Relaxed crystal structures

Ru2Ge3 (P-4c2), relaxed in r2SCANh:
{"group": "P-4c2", "cell": {"a": 5.713, "c": 9.239}, "sites": [["Ru", "2a", 0, 0, 0.25], ["Ru", "2d", 0.5, 0.5, 0], ["Ru", "4i", 0, 0.5, 0.123], ["Ge", "4e", 0.3264, 0.3264, 0.25], ["Ge", "8j", 0.1515, 0.2822, 0.9143]]}
